Relaxed structures from a DFT study of the aqueous cleavage of the Si-Cl bond of Si(OSiH3)3-Cl (a cluster model of SiO2 with leftover Cl) by F⁻; 3 further explicit waters

They can include metastable forms and fragments. Learned potentials proposed many of the starting structures.

The reactants' complex (1 Cl, 1 F, 15 H, 6 O and 4 Si atoms, charge -1, singlet), relaxed in B3LYP-D4 in a continuum of water:
27
pbc="F F F"
Si -1.733 -0.63 2.539
O -0.513 -0.802 1.422
Si 0.931 -0.26 0.936
O 1.469 -1.165 -0.281
Si 1.768 -2.7 -0.843
O 0.861 1.273 0.487
Si 1.137 2.899 0.53
Cl 2.245 -0.429 2.526
F -1.318 0.44 -2.263
O 1.206 0.64 -2.811
O -2.218 2.243 -0.639
O -1.738 -1.888 -1.205
H -1.155 -0.667 3.901
H -2.414 0.665 2.305
H -2.668 -1.755 2.333
H 1.499 -2.707 -2.295
H 0.894 -3.664 -0.138
H 3.19 -3.019 -0.582
H 1.038 3.423 -0.848
H 0.128 3.539 1.404
H 2.495 3.138 1.071
H 1.63 0.223 -2.047
H 0.231 0.569 -2.605
H -2.119 1.886 0.255
H -1.856 1.533 -1.243
H -1.576 -0.991 -1.613
H -1.412 -1.796 -0.297

The products' complex (1 Cl, 1 F, 15 H, 6 O and 4 Si atoms, charge -1, singlet), relaxed in B3LYP-D4 in a continuum of water:
27
pbc="F F F"
Si -0.717 0.931 3.225
O -1.634 1.12 1.866
Si -2.029 0.921 0.324
O -0.956 1.537 -0.702
Si 0.541 2.198 -0.942
O -2.448 -0.587 -0.045
Si -2.549 -2.165 0.438
Cl 0.849 -1.029 0.75
F -3.367 1.797 0.111
O 2.949 -1.071 -2.97
O 0.245 -1.518 -2.272
O 3.665 -0.265 -0.348
H -1.371 1.749 4.276
H -0.704 -0.484 3.653
H 0.655 1.434 3.005
H 1.237 2.39 0.348
H 0.334 3.517 -1.588
H 1.325 1.333 -1.844
H -2.171 -2.294 1.863
H -3.963 -2.579 0.267
H -1.69 -3.011 -0.415
H 1.99 -1.219 -2.818
H 3.272 -0.76 -2.096
H -0.37 -0.824 -2.555
H 0.368 -1.359 -1.305
H 3.759 0.697 -0.279
H 2.781 -0.459 0.052

An intermediate (1 Cl, 1 F, 15 H, 6 O and 4 Si atoms, charge -1, singlet), relaxed in B3LYP-D4 in a continuum of water:
27
pbc="F F F"
Si -2.022 -1.14 1.448
O -0.714 -1.238 0.43
Si 0.769 -0.507 0.42
O 1.929 -1.013 1.461
Si 2.44 -0.593 2.974
O 1.108 0.58 -0.751
Si 1.621 0.764 -2.303
Cl 1.479 -2.259 -1.072
F 0.233 0.739 1.491
O -2.247 1.345 -2.127
O -1.264 2.667 0.181
O -1.717 -1.446 -2.214
H -2.725 0.153 1.29
H -2.93 -2.244 1.063
H -1.592 -1.312 2.855
H 2.941 0.802 2.996
H 3.546 -1.515 3.322
H 1.346 -0.743 3.963
H 0.766 0.034 -3.265
H 3.033 0.341 -2.456
H 1.527 2.217 -2.59
H -2.027 0.389 -2.113
H -1.867 1.724 -1.306
H -0.66 3.354 -0.139
H -0.692 2.05 0.68
H -1.256 -1.565 -1.359
H -1.025 -1.584 -2.879

A reactant or product on its own (1 Cl, 9 H, 3 O and 4 Si atoms, singlet), relaxed in B3LYP-D4 in a continuum of water:
17
pbc="F F F"
Si -2.147 -0.123 1.71
O -0.904 -0.178 0.624
Si 0.536 0.23 0.038
Cl 1.531 1.336 1.479
O 0.398 1.128 -1.287
Si -0.341 2.349 -2.125
O 1.414 -1.072 -0.302
Si 2.034 -2.541 0.139
H -3.301 0.547 1.069
H -2.501 -1.512 2.077
H -1.717 0.632 2.909
H 0.199 3.647 -1.661
H -0.042 2.149 -3.559
H -1.802 2.292 -1.888
H 2.637 -3.148 -1.068
H 3.063 -2.338 1.184
H 0.944 -3.398 0.659
